Relaxed structures from a DFT study of the reaction O-H* + SiMe3(OEt) → O-SiMe3* + EtOH (first ligand exchange) on amorphous SiO2 with 4.1 OH per nm²

They can include metastable forms and reference structures, such as a clean host or a free molecule. Learned potentials proposed many of the starting structures, and made any amorphous part.

A slab (C5H26O61Si30), relaxed in r2SCAN+rVV10 with the first 34 atoms held:
122
Lattice="12.0481 0 0 -0.1842 12.0409 0 0 0 27.5" pbc="T T F"
H 6.495 8.504 6
H 1.397 2.37 6.221
H 5.891 4.253 6.189
H 11.44 11.547 6.235
O 0.269 11.591 6.618
O 0.771 2.226 6.933
O 8.161 3.645 7.092
H 10.633 4.226 7.212
Si 6.606 3.958 7.436
Si 6.571 8.685 7.449
Si 0.771 0.764 7.654
O 7.192 10.182 7.743
H 2.94 4.14 7.884
Si 9.444 3.98 8.027
O 5.941 2.668 8.148
O 7.549 7.546 8.092
O 5.076 8.57 8.086
O 2.237 0.405 8.21
O 6.488 5.182 8.481
O 9.145 0.083 8.704
O 11.695 0.874 8.784
O 9.067 5.368 8.81
O 3.884 10.753 8.875
O 9.703 2.679 8.951
Si 7.654 6.183 8.968
Si 7.948 10.878 9
Si 3.326 0.06 9.347
Si 10.2 1.178 9.301
Si 4.285 9.267 9.312
O 8.806 9.659 9.647
O 2.968 8.441 9.835
O 6.863 11.426 10.101
O 5.329 9.28 10.562
O 2.308 11.819 10.685
Si 3.023 4.299 9.329
O 3.029 5.894 9.454
O 4.469 1.164 9.658
Si 5.365 2.51 9.666
O 4.391 3.747 9.992
O 1.816 3.602 10.158
O 7.316 6.42 10.533
Si 2.85 7.02 10.569
O 6.528 2.596 10.806
O 10.344 1.09 10.902
Si 9.196 9.466 11.216
O 1.401 6.779 11.257
O 11.727 3.272 11.519
O 10.67 10.014 11.513
O 4.132 7.032 11.575
O 9.036 3.176 11.747
Si 1.291 3.319 11.666
O 9.003 7.952 11.709
Si 7.104 11.479 11.703
Si 10.45 2.369 11.902
Si 4.966 8.399 11.913
Si 7.617 2.418 11.994
Si 7.662 7.07 11.967
Si 2.005 0.287 12.14
O 7.969 0.843 12.067
O 8.165 10.341 12.106
O 1.954 1.926 12.218
O 0.323 11.807 12.375
O 6.409 7.98 12.497
O 1.659 4.583 12.646
Si 1.146 6.138 12.733
O 5.854 11.305 12.712
H 4.37 4.548 12.824
Si 11.406 10.606 12.826
O 3.978 9.255 12.858
O 7.955 6.015 13.145
O 11.688 6.184 13.326
O 2.761 11.623 13.264
O 10.712 1.861 13.4
O 0.207 9.356 13.39
O 7.142 2.755 13.504
O 1.945 7.198 13.689
C 4.663 4.744 13.857
H 5.75 4.799 13.885
O 10.331 11.273 13.873
Si 3.365 10.276 13.957
H 4.255 5.712 14.148
H 4.47 2.655 14.376
Si 1.15 8.466 14.372
H 7.986 10.285 14.393
Si 5.96 11.246 14.361
Si 10.335 0.739 14.498
Si 8.278 6.344 14.724
H 3.077 3.633 14.82
C 4.17 3.635 14.758
O 9.692 7.157 14.754
O 7.132 10.226 14.839
O 6.28 0.703 14.916
Si 7.39 1.869 14.865
Si 11.197 6.583 14.857
O 2.28 9.498 14.881
O 4.569 10.69 14.937
O 8.822 1.109 14.953
H 7 8.145 15.201
O 7.101 7.206 15.412
O 0.144 7.757 15.423
O 8.574 4.991 15.544
O 11.352 0.78 15.751
H 7.942 4.276 15.785
O 11.292 5.297 15.829
H 10.414 4.904 15.976
H 2.783 6.297 16.032
O 7.169 2.865 16.119
O 4.725 3.75 16.084
H 6.219 3.189 16.201
H 11.399 1.571 16.291
H 4.407 6.81 16.514
C 3.514 6.274 16.843
H 1.644 3.646 16.865
Si 3.916 4.527 17.334
C 2.349 3.586 17.698
H 3.08 6.821 17.684
H 2.556 2.532 17.901
H 6.015 5.067 18.5
H 1.847 4.008 18.572
C 5.136 4.459 18.731
H 5.474 3.438 18.92
H 4.699 4.845 19.654

A slab (C5H26O61Si30), relaxed in r2SCAN+rVV10 with the first 34 atoms held:
122
Lattice="12.0481 0 0 -0.1842 12.0409 0 0 0 27.5" pbc="T T F"
H 6.495 8.504 6
H 1.397 2.37 6.221
H 5.891 4.253 6.189
H 11.44 11.547 6.235
O 0.269 11.591 6.618
O 0.771 2.226 6.933
O 8.161 3.645 7.092
H 10.633 4.226 7.212
Si 6.606 3.958 7.436
Si 6.571 8.685 7.449
Si 0.771 0.764 7.654
O 7.192 10.182 7.743
H 2.94 4.14 7.884
Si 9.444 3.98 8.027
O 5.941 2.668 8.148
O 7.549 7.546 8.092
O 5.076 8.57 8.086
O 2.237 0.405 8.21
O 6.488 5.182 8.481
O 9.145 0.083 8.704
O 11.695 0.874 8.784
O 9.067 5.368 8.81
O 3.884 10.753 8.875
O 9.703 2.679 8.951
Si 7.654 6.183 8.968
Si 7.948 10.878 9
Si 3.326 0.06 9.347
Si 10.2 1.178 9.301
Si 4.285 9.267 9.312
O 8.806 9.659 9.647
O 2.968 8.441 9.835
O 6.863 11.426 10.101
O 5.329 9.28 10.562
O 2.308 11.819 10.685
Si 3.025 4.299 9.329
O 3.037 5.895 9.449
O 4.47 1.163 9.659
Si 5.365 2.51 9.664
O 4.392 3.745 9.992
O 1.817 3.6 10.157
O 7.316 6.422 10.532
Si 2.853 7.017 10.566
O 6.536 2.6 10.794
O 10.346 1.099 10.903
O 1.403 6.766 11.25
Si 9.194 9.47 11.218
O 11.735 3.282 11.533
O 10.668 10.015 11.519
O 4.132 7.029 11.579
Si 1.302 3.32 11.669
O 9 7.956 11.713
Si 7.104 11.487 11.703
O 9.038 3.182 11.759
Si 10.455 2.376 11.905
Si 4.965 8.398 11.912
Si 7.613 2.43 11.993
Si 7.66 7.071 11.967
Si 2.004 0.283 12.14
O 7.963 0.854 12.07
O 8.164 10.349 12.105
O 1.954 1.921 12.22
O 0.323 11.803 12.381
O 6.408 7.983 12.498
O 1.695 4.579 12.647
Si 1.164 6.13 12.731
O 5.851 11.314 12.711
Si 11.4 10.607 12.833
O 3.981 9.258 12.858
O 7.95 6.014 13.143
O 11.709 6.155 13.333
O 2.761 11.62 13.262
O 10.718 1.863 13.402
O 0.195 9.356 13.406
O 7.108 2.779 13.492
O 1.953 7.209 13.671
O 10.323 11.278 13.876
Si 3.365 10.275 13.957
H 4.369 3.17 14.449
Si 1.154 8.464 14.37
H 7.994 10.329 14.409
Si 5.954 11.263 14.359
Si 10.315 0.746 14.495
Si 8.293 6.346 14.715
O 9.714 7.144 14.741
O 7.135 10.257 14.845
O 6.252 0.725 14.909
O 8.794 1.121 14.921
Si 7.365 1.889 14.851
Si 11.215 6.564 14.859
O 2.281 9.499 14.881
O 4.568 10.696 14.939
H 2.398 1.777 15.09
H 3.099 4.158 15.16
H 7.032 8.167 15.189
C 3.816 3.359 15.374
O 7.135 7.23 15.408
O 0.164 7.738 15.425
O 8.575 4.998 15.55
H 4.58 6.834 15.686
O 11.309 0.793 15.766
C 3.111 2.109 15.848
H 7.943 4.276 15.775
O 11.298 5.286 15.844
H 3.825 1.303 16.023
H 10.417 4.901 15.989
H 2.887 6.426 16.019
O 7.172 2.875 16.114
H 11.339 1.591 16.297
H 6.229 3.198 16.263
O 4.77 3.826 16.348
C 3.868 6.575 16.472
H 2.563 2.297 16.772
H 3.786 7.435 17.143
Si 4.419 5.076 17.423
H 6.789 5.727 17.643
H 2.124 4.363 18.019
C 6.021 5.345 18.318
C 3.053 4.533 18.568
H 6.387 4.421 18.772
H 3.307 3.617 19.105
H 5.892 6.08 19.116
H 2.849 5.312 19.308

A slab (C5H26O61Si30), relaxed in r2SCAN+rVV10 with the first 34 atoms held:
122
Lattice="12.0481 0 0 -0.1842 12.0409 0 0 0 27.5" pbc="T T F"
H 6.495 8.504 6
H 1.397 2.37 6.221
H 5.891 4.253 6.189
H 11.44 11.547 6.235
O 0.269 11.591 6.618
O 0.771 2.226 6.933
O 8.161 3.645 7.092
H 10.633 4.226 7.212
Si 6.606 3.958 7.436
Si 6.571 8.685 7.449
Si 0.771 0.764 7.654
O 7.192 10.182 7.743
H 2.94 4.14 7.884
Si 9.444 3.98 8.027
O 5.941 2.668 8.148
O 7.549 7.546 8.092
O 5.076 8.57 8.086
O 2.237 0.405 8.21
O 6.488 5.182 8.481
O 9.145 0.083 8.704
O 11.695 0.874 8.784
O 9.067 5.368 8.81
O 3.884 10.753 8.875
O 9.703 2.679 8.951
Si 7.654 6.183 8.968
Si 7.948 10.878 9
Si 3.326 0.06 9.347
Si 10.2 1.178 9.301
Si 4.285 9.267 9.312
O 8.806 9.659 9.647
O 2.968 8.441 9.835
O 6.863 11.426 10.101
O 5.329 9.28 10.562
O 2.308 11.819 10.685
Si 3.014 4.299 9.33
O 3.019 5.895 9.459
O 4.472 1.163 9.661
Si 5.365 2.514 9.668
O 4.38 3.743 9.99
O 1.799 3.606 10.153
O 7.321 6.419 10.537
Si 2.854 7.02 10.575
O 6.532 2.623 10.804
O 10.348 1.096 10.903
Si 9.196 9.472 11.214
O 1.417 6.78 11.288
O 10.683 9.998 11.489
O 11.728 3.276 11.561
O 4.139 7.03 11.579
Si 1.296 3.318 11.668
O 9.001 7.96 11.716
Si 7.107 11.492 11.704
O 9.043 3.179 11.784
Si 10.452 2.359 11.923
Si 4.965 8.402 11.912
O 7.962 0.864 12.044
Si 7.607 2.438 12.008
Si 7.657 7.079 11.968
Si 2.007 0.287 12.135
O 8.179 10.362 12.103
O 1.954 1.921 12.206
O 0.326 11.805 12.363
O 6.41 7.997 12.494
O 1.699 4.57 12.652
O 5.863 11.325 12.725
Si 1.188 6.122 12.761
Si 11.43 10.583 12.795
O 3.974 9.26 12.851
O 7.939 6.041 13.168
O 0.264 9.337 13.325
O 2.76 11.625 13.262
O 10.725 1.817 13.413
O 11.725 6.155 13.354
O 7.111 2.772 13.512
O 1.976 7.183 13.724
O 10.36 11.22 13.86
Si 3.374 10.282 13.953
H 3.145 3.006 14.426
Si 1.177 8.473 14.354
Si 5.955 11.284 14.376
Si 10.289 0.679 14.476
H 8.01 10.391 14.475
Si 8.268 6.441 14.723
O 9.718 7.18 14.737
O 8.747 0.991 14.829
O 6.224 0.737 14.946
Si 7.365 1.875 14.87
Si 11.217 6.615 14.855
O 2.29 9.509 14.884
O 7.134 10.268 14.858
O 4.572 10.69 14.937
H 2.649 1.428 15.054
H 4.12 5.898 15.099
H 7.047 8.305 15.145
H 0.742 2.949 15.175
C 2.832 2.47 15.322
O 7.142 7.371 15.385
O 0.14 7.812 15.406
O 8.417 5.082 15.613
O 11.221 0.736 15.798
H 4.913 4.47 15.783
C 1.56 3.057 15.893
H 9.324 4.943 15.937
O 11.207 5.36 15.878
H 3.651 2.481 16.04
C 4.397 5.399 16.032
H 7.549 3.716 16.063
H 0.061 5.008 16.105
O 7.246 2.791 16.173
O 1.641 4.462 16.195
H 11.017 1.395 16.463
H 5.115 6.047 16.541
H 1.277 2.52 16.806
H 2.393 7.569 17.005
Si 2.899 5.133 17.101
C 2.246 6.761 17.723
H 1.182 6.719 17.965
H 3.622 3.021 18.243
C 3.275 4.01 18.543
H 2.78 7.044 18.634
H 4.068 4.458 19.148
H 2.404 3.883 19.19

A slab (C5H26O61Si30), relaxed in r2SCAN+rVV10 with the first 34 atoms held:
122
Lattice="12.0481 0 0 -0.1842 12.0409 0 0 0 27.5" pbc="T T F"
H 6.495 8.504 6
H 1.397 2.37 6.221
H 5.891 4.253 6.189
H 11.44 11.547 6.236
O 0.269 11.59 6.618
O 0.771 2.226 6.933
O 8.161 3.645 7.092
H 10.634 4.226 7.212
Si 6.606 3.958 7.436
Si 6.571 8.685 7.449
Si 0.771 0.764 7.654
O 7.192 10.182 7.744
H 2.94 4.14 7.884
Si 9.444 3.98 8.027
O 5.941 2.668 8.148
O 7.549 7.546 8.092
O 5.076 8.57 8.086
O 2.237 0.405 8.21
O 6.488 5.182 8.481
O 9.145 0.083 8.704
O 11.695 0.874 8.784
O 9.067 5.368 8.81
O 3.884 10.753 8.875
O 9.703 2.679 8.951
Si 7.654 6.183 8.968
Si 7.948 10.878 9
Si 3.326 0.06 9.346
Si 10.2 1.178 9.301
Si 4.285 9.267 9.312
O 8.806 9.659 9.647
O 2.968 8.441 9.835
O 6.863 11.426 10.101
O 5.329 9.28 10.562
O 2.308 11.819 10.685
Si 3.022 4.298 9.33
O 3.023 5.894 9.458
O 4.469 1.164 9.659
Si 5.364 2.512 9.666
O 4.391 3.749 9.99
O 1.818 3.594 10.155
O 7.315 6.421 10.532
Si 2.85 7.02 10.572
O 6.529 2.602 10.804
O 10.347 1.096 10.902
Si 9.194 9.467 11.216
O 1.405 6.781 11.268
O 11.729 3.284 11.521
O 10.672 10.005 11.514
O 4.133 7.031 11.579
O 9.037 3.184 11.745
Si 1.296 3.319 11.666
O 9 7.953 11.711
Si 7.106 11.485 11.703
Si 10.452 2.379 11.896
Si 4.966 8.4 11.912
Si 7.616 2.428 11.994
Si 7.659 7.07 11.967
Si 2 0.284 12.139
O 7.966 0.852 12.064
O 8.167 10.348 12.103
O 1.944 1.92 12.22
O 0.319 11.8 12.375
O 6.408 7.982 12.498
O 1.68 4.579 12.644
Si 1.162 6.132 12.743
O 5.855 11.311 12.712
Si 11.404 10.598 12.828
O 3.981 9.257 12.86
O 7.949 6.014 13.145
O 11.704 6.168 13.339
O 2.754 11.621 13.266
O 10.716 1.868 13.394
O 0.21 9.351 13.395
O 7.141 2.771 13.505
O 1.956 7.194 13.701
O 10.323 11.264 13.87
Si 3.364 10.277 13.957
H 3.846 4.361 14.141
H 5.588 4.668 14.191
H 4.452 6.022 14.207
Si 1.155 8.462 14.376
H 8.001 10.337 14.446
Si 5.958 11.26 14.359
Si 10.334 0.739 14.482
C 4.62 5.005 14.564
Si 8.284 6.35 14.72
O 9.703 7.152 14.745
O 7.129 10.246 14.849
O 6.262 0.721 14.912
O 8.808 1.08 14.914
Si 7.389 1.871 14.857
Si 11.206 6.577 14.864
O 2.285 9.495 14.886
O 4.567 10.7 14.937
H 7.021 8.168 15.188
O 7.119 7.231 15.405
O 0.15 7.754 15.429
H 2.191 2.12 15.616
O 8.57 5.004 15.552
O 11.35 0.808 15.733
H 7.952 4.273 15.785
O 11.297 5.299 15.848
H 11.678 1.667 16.009
H 10.42 4.907 15.998
O 7.219 2.852 16.129
C 4.573 4.978 16.072
H 6.271 3.113 16.347
H 1.589 3.645 16.303
H 3.604 5.34 16.433
C 2.047 2.682 16.543
H 5.348 5.618 16.501
O 4.79 3.634 16.559
H 4.506 0.6 16.924
H 1.346 2.125 17.174
Si 3.644 2.843 17.495
C 4.387 1.181 17.841
H 5.369 1.272 18.31
H 3.748 0.608 18.517
H 2.957 4.814 18.849
C 3.357 3.819 19.054
H 4.285 3.939 19.618
H 2.639 3.308 19.7

A slab (C3H20O60Si30), relaxed in r2SCAN+rVV10 with the first 34 atoms held:
113
Lattice="12.0481 0 0 -0.1842 12.0409 0 0 0 27.5" pbc="T T F"
H 6.495 8.504 6
H 1.397 2.37 6.221
H 5.891 4.253 6.189
H 11.44 11.547 6.235
O 0.269 11.591 6.618
O 0.771 2.226 6.933
O 8.161 3.645 7.092
H 10.633 4.226 7.212
Si 6.606 3.958 7.436
Si 6.571 8.685 7.449
Si 0.771 0.764 7.654
O 7.192 10.182 7.743
H 2.94 4.14 7.884
Si 9.444 3.98 8.027
O 5.941 2.668 8.148
O 7.549 7.546 8.092
O 5.076 8.57 8.086
O 2.237 0.405 8.21
O 6.488 5.182 8.481
O 9.145 0.083 8.704
O 11.695 0.874 8.784
O 9.067 5.368 8.81
O 3.884 10.753 8.875
O 9.703 2.679 8.951
Si 7.654 6.183 8.968
Si 7.948 10.878 9
Si 3.326 0.06 9.347
Si 10.2 1.178 9.301
Si 4.285 9.267 9.312
O 8.806 9.659 9.647
O 2.968 8.441 9.835
O 6.863 11.426 10.101
O 5.329 9.28 10.562
O 2.308 11.819 10.685
Si 3.014 4.294 9.332
O 2.999 5.889 9.472
O 4.47 1.165 9.662
Si 5.368 2.515 9.672
O 4.385 3.748 9.987
O 1.807 3.585 10.156
O 7.319 6.417 10.536
Si 2.846 7.024 10.58
O 6.529 2.623 10.816
O 10.359 1.093 10.901
Si 9.202 9.468 11.21
O 1.405 6.799 11.297
O 10.697 9.977 11.475
O 11.733 3.277 11.569
O 4.132 7.033 11.582
Si 1.301 3.312 11.672
O 9.003 7.955 11.71
Si 7.115 11.489 11.705
O 9.05 3.178 11.776
Si 10.455 2.355 11.921
Si 4.962 8.405 11.912
O 7.975 0.86 12.031
Si 7.617 2.432 12.012
Si 7.655 7.083 11.964
Si 2.012 0.282 12.14
O 8.187 10.358 12.098
O 1.952 1.916 12.223
O 0.337 11.78 12.371
O 6.408 8.001 12.488
O 1.702 4.576 12.642
O 5.875 11.328 12.732
Si 1.186 6.124 12.762
O 3.97 9.266 12.848
Si 11.434 10.558 12.789
O 7.937 6.056 13.174
O 0.254 9.306 13.334
O 2.769 11.636 13.273
O 10.725 1.808 13.408
O 11.728 6.129 13.385
O 7.155 2.751 13.53
O 1.975 7.172 13.736
O 10.353 11.188 13.839
Si 3.379 10.288 13.956
Si 1.185 8.465 14.366
Si 5.966 11.285 14.384
Si 10.325 0.652 14.47
H 8.032 10.426 14.534
Si 8.235 6.485 14.728
O 9.701 7.214 14.742
O 8.774 0.919 14.822
Si 7.422 1.845 14.882
H 0.48 3.31 14.881
Si 11.193 6.639 14.855
O 2.289 9.515 14.884
O 7.14 10.261 14.863
O 4.581 10.689 14.938
O 6.251 0.733 14.962
H 1.905 2.321 15.093
H 7.037 8.37 15.132
O 7.108 7.429 15.358
O 0.151 7.793 15.425
C 1.122 2.853 15.64
O 8.35 5.141 15.639
O 11.268 0.741 15.754
O 11.092 5.389 15.899
H 11.837 4.793 16.02
H 9.252 4.991 15.966
H 7.57 3.709 16.055
O 7.374 2.761 16.186
H 1.629 3.638 16.212
Si 0.16 1.68 16.737
H 1.74 12.012 16.943
H 10.281 3.117 17.349
C 1.316 0.55 17.643
C 11.075 2.598 17.892
H 1.998 1.112 18.285
H 0.584 11.885 18.271
H 11.608 3.336 18.497
H 10.586 1.901 18.576

A slab (C3H20O60Si30), relaxed in r2SCAN+rVV10 with the first 34 atoms held:
113
Lattice="12.0481 0 0 -0.1842 12.0409 0 0 0 27.5" pbc="T T F"
H 6.495 8.504 6
H 1.397 2.37 6.221
H 5.891 4.253 6.189
H 11.44 11.547 6.235
O 0.269 11.591 6.618
O 0.771 2.226 6.933
O 8.161 3.645 7.092
H 10.633 4.226 7.212
Si 6.606 3.958 7.436
Si 6.571 8.685 7.449
Si 0.771 0.764 7.654
O 7.192 10.182 7.743
H 2.94 4.14 7.884
Si 9.444 3.98 8.027
O 5.941 2.668 8.148
O 7.549 7.546 8.092
O 5.076 8.57 8.086
O 2.237 0.405 8.21
O 6.488 5.182 8.481
O 9.145 0.083 8.704
O 11.695 0.874 8.784
O 9.067 5.368 8.81
O 3.884 10.753 8.875
O 9.703 2.679 8.951
Si 7.654 6.183 8.968
Si 7.948 10.878 9
Si 3.326 0.06 9.347
Si 10.2 1.178 9.301
Si 4.285 9.267 9.312
O 8.806 9.659 9.647
O 2.968 8.441 9.835
O 6.863 11.426 10.101
O 5.329 9.28 10.562
O 2.308 11.819 10.685
Si 3.017 4.295 9.33
O 3.016 5.892 9.455
O 4.471 1.164 9.661
Si 5.367 2.514 9.67
O 4.385 3.747 9.988
O 1.809 3.599 10.16
O 7.323 6.418 10.538
Si 2.854 7.019 10.569
O 6.53 2.626 10.809
O 10.351 1.093 10.902
Si 9.2 9.471 11.213
O 1.41 6.781 11.273
O 10.691 9.986 11.487
O 11.729 3.275 11.551
O 4.136 7.028 11.576
Si 1.296 3.309 11.671
O 9.002 7.959 11.715
Si 7.11 11.49 11.705
O 9.045 3.179 11.779
Si 10.453 2.358 11.918
Si 4.961 8.402 11.91
O 7.964 0.863 12.033
Si 7.609 2.436 12.01
Si 7.656 7.084 11.967
Si 2.012 0.281 12.142
O 8.185 10.362 12.101
O 1.949 1.915 12.219
O 0.337 11.779 12.369
O 6.407 7.999 12.49
O 1.684 4.57 12.654
Si 1.178 6.122 12.74
O 5.869 11.319 12.728
O 3.963 9.256 12.847
Si 11.426 10.57 12.8
O 7.941 6.057 13.176
O 11.711 6.145 13.342
O 2.766 11.623 13.27
O 10.731 1.825 13.408
O 0.229 9.312 13.36
O 7.13 2.76 13.521
O 1.963 7.17 13.715
O 10.357 11.215 13.854
Si 3.372 10.276 13.956
Si 1.173 8.454 14.365
Si 5.956 11.279 14.38
Si 10.31 0.686 14.474
H 8.022 10.422 14.508
Si 8.233 6.469 14.736
O 8.747 0.932 14.796
Si 11.194 6.607 14.831
O 9.703 7.19 14.766
Si 7.39 1.849 14.87
O 2.281 9.5 14.884
O 7.139 10.268 14.865
O 4.577 10.672 14.937
O 6.227 0.731 14.951
H 7.033 8.352 15.141
O 7.109 7.413 15.371
O 0.15 7.757 15.421
O 8.34 5.119 15.639
O 11.219 0.852 15.778
H 11.821 4.658 15.823
O 11.118 5.311 15.823
H 9.247 4.931 15.929
H 7.545 3.698 16.068
O 7.336 2.75 16.185
H 10.494 9.935 16.623
H 9.008 10.833 16.966
H 1.198 11.224 17.155
Si 11.193 0.222 17.325
C 10.04 10.672 17.291
H 1.503 0.845 17.735
C 0.73 11.968 17.804
H 9.367 1.719 18.041
H 9.996 10.225 18.288
C 10.371 1.489 18.408
H 10.941 2.422 18.427
H 0.804 11.603 18.831
H 10.278 1.139 19.438

A slab (C3H20O60Si30), relaxed in r2SCAN+rVV10 with the first 34 atoms held:
113
Lattice="12.0481 0 0 -0.1842 12.0409 0 0 0 27.5" pbc="T T F"
H 6.495 8.504 6
H 1.397 2.37 6.221
H 5.891 4.253 6.189
H 11.44 11.547 6.235
O 0.269 11.591 6.618
O 0.771 2.226 6.933
O 8.161 3.645 7.092
H 10.633 4.226 7.212
Si 6.606 3.958 7.436
Si 6.571 8.685 7.449
Si 0.771 0.764 7.654
O 7.192 10.182 7.743
H 2.94 4.14 7.884
Si 9.444 3.98 8.027
O 5.941 2.668 8.148
O 7.549 7.546 8.092
O 5.076 8.57 8.086
O 2.237 0.405 8.21
O 6.488 5.182 8.481
O 9.145 0.083 8.704
O 11.695 0.874 8.784
O 9.067 5.368 8.81
O 3.884 10.753 8.875
O 9.703 2.679 8.951
Si 7.654 6.183 8.968
Si 7.948 10.878 9
Si 3.326 0.06 9.347
Si 10.2 1.178 9.301
Si 4.285 9.267 9.312
O 8.806 9.659 9.647
O 2.968 8.441 9.835
O 6.863 11.426 10.101
O 5.329 9.28 10.562
O 2.308 11.819 10.685
Si 3.013 4.294 9.331
O 3 5.889 9.47
O 4.47 1.166 9.662
Si 5.368 2.515 9.671
O 4.385 3.748 9.987
O 1.806 3.585 10.154
O 7.319 6.417 10.536
Si 2.847 7.023 10.578
O 6.528 2.624 10.816
O 10.358 1.094 10.901
Si 9.201 9.468 11.211
O 1.406 6.797 11.295
O 10.696 9.978 11.479
O 11.732 3.277 11.567
O 4.132 7.032 11.581
Si 1.3 3.311 11.67
O 9.002 7.955 11.711
Si 7.114 11.489 11.705
O 9.049 3.179 11.775
Si 10.455 2.356 11.92
Si 4.961 8.404 11.911
O 7.972 0.861 12.031
Si 7.615 2.433 12.012
Si 7.655 7.083 11.965
Si 2.011 0.281 12.14
O 8.187 10.36 12.099
O 1.95 1.915 12.222
O 0.338 11.778 12.372
O 6.408 8 12.489
O 1.703 4.575 12.642
O 5.874 11.326 12.732
Si 1.187 6.122 12.759
O 3.968 9.265 12.847
Si 11.432 10.558 12.793
O 7.938 6.054 13.173
O 0.249 9.305 13.34
O 2.768 11.635 13.273
O 10.724 1.811 13.407
O 11.729 6.128 13.382
O 7.153 2.753 13.529
O 1.975 7.171 13.733
O 10.354 11.193 13.843
Si 3.378 10.286 13.955
Si 1.184 8.463 14.367
Si 5.964 11.284 14.385
Si 10.322 0.657 14.471
H 8.033 10.439 14.558
Si 8.238 6.477 14.728
O 9.705 7.204 14.745
O 8.769 0.918 14.818
Si 7.417 1.845 14.88
H 0.509 3.298 14.896
Si 11.197 6.631 14.855
O 2.288 9.513 14.884
O 7.137 10.262 14.867
O 4.579 10.687 14.938
O 6.246 0.733 14.96
H 1.932 2.298 15.058
H 7.037 8.359 15.133
O 7.112 7.42 15.362
O 0.155 7.785 15.427
C 1.164 2.822 15.632
O 8.354 5.131 15.636
O 11.256 0.756 15.759
O 11.099 5.376 15.893
H 11.853 4.794 16.03
H 9.258 4.976 15.957
H 7.571 3.705 16.058
O 7.365 2.758 16.186
H 1.685 3.594 16.209
Si 0.216 1.637 16.728
H 1.763 11.923 16.81
H 10.439 3.149 17.469
C 1.373 0.444 17.55
C 11.209 2.548 17.959
H 2.085 0.962 18.196
H 0.641 11.766 18.164
H 10.691 1.84 18.611
H 11.801 3.21 18.594

A slab (C3H20O60Si30), relaxed in r2SCAN+rVV10 with the first 34 atoms held:
113
Lattice="12.0481 0 0 -0.1842 12.0409 0 0 0 27.5" pbc="T T F"
H 6.495 8.504 6
H 1.397 2.37 6.221
H 5.891 4.253 6.189
H 11.44 11.547 6.236
O 0.269 11.59 6.618
O 0.771 2.226 6.933
O 8.161 3.645 7.092
H 10.634 4.226 7.212
Si 6.606 3.958 7.436
Si 6.571 8.685 7.449
Si 0.771 0.764 7.654
O 7.192 10.182 7.744
H 2.94 4.14 7.884
Si 9.444 3.98 8.027
O 5.941 2.668 8.148
O 7.549 7.546 8.092
O 5.076 8.57 8.086
O 2.237 0.405 8.21
O 6.488 5.182 8.481
O 9.145 0.083 8.704
O 11.695 0.874 8.784
O 9.067 5.368 8.81
O 3.884 10.753 8.875
O 9.703 2.679 8.951
Si 7.654 6.183 8.968
Si 7.948 10.878 9
Si 3.326 0.06 9.346
Si 10.2 1.178 9.301
Si 4.285 9.267 9.312
O 8.806 9.659 9.647
O 2.968 8.441 9.835
O 6.863 11.426 10.101
O 5.329 9.28 10.562
O 2.308 11.819 10.685
Si 3.014 4.294 9.331
O 3.001 5.889 9.47
O 4.471 1.165 9.662
Si 5.368 2.515 9.672
O 4.385 3.748 9.988
O 1.806 3.587 10.155
O 7.32 6.418 10.536
Si 2.848 7.023 10.578
O 6.529 2.624 10.816
O 10.358 1.093 10.901
Si 9.202 9.468 11.211
O 1.407 6.796 11.295
O 10.696 9.979 11.477
O 11.733 3.276 11.568
O 4.133 7.032 11.581
Si 1.301 3.312 11.671
O 9.003 7.955 11.711
Si 7.114 11.489 11.705
O 9.049 3.178 11.776
Si 10.455 2.355 11.921
Si 4.961 8.404 11.912
O 7.973 0.86 12.031
Si 7.616 2.433 12.012
Si 7.655 7.083 11.965
Si 2.011 0.282 12.14
O 8.187 10.359 12.098
O 1.952 1.916 12.222
O 0.337 11.78 12.371
O 6.408 8.001 12.488
O 1.701 4.575 12.643
O 5.875 11.326 12.732
Si 1.186 6.123 12.76
O 3.968 9.265 12.847
Si 11.434 10.559 12.79
O 7.936 6.054 13.172
O 0.253 9.306 13.334
O 2.768 11.635 13.273
O 10.725 1.809 13.409
O 11.726 6.131 13.379
O 7.153 2.752 13.53
O 1.975 7.17 13.734
O 10.356 11.19 13.843
Si 3.378 10.286 13.955
Si 1.183 8.463 14.365
Si 5.964 11.284 14.385
Si 10.323 0.654 14.471
H 8.032 10.436 14.556
Si 8.235 6.479 14.727
O 9.701 7.208 14.742
O 8.77 0.915 14.818
Si 7.419 1.844 14.881
H 0.507 3.288 14.897
Si 11.193 6.635 14.851
O 2.288 9.513 14.884
O 7.136 10.261 14.868
O 4.578 10.688 14.938
O 6.247 0.734 14.96
H 1.932 2.294 15.083
H 7.034 8.362 15.133
O 7.108 7.422 15.36
O 0.15 7.79 15.423
C 1.156 2.821 15.644
O 8.352 5.134 15.637
O 11.257 0.75 15.76
O 11.096 5.381 15.891
H 11.847 4.795 16.022
H 9.256 4.98 15.958
H 7.572 3.705 16.057
O 7.372 2.757 16.187
H 1.668 3.6 16.218
Si 0.196 1.644 16.738
H 1.732 11.924 16.864
H 10.397 3.15 17.433
C 1.342 0.463 17.59
C 11.165 2.562 17.942
H 2.055 0.988 18.23
H 0.603 11.8 18.214
H 10.644 1.859 18.597
H 11.741 3.24 18.576
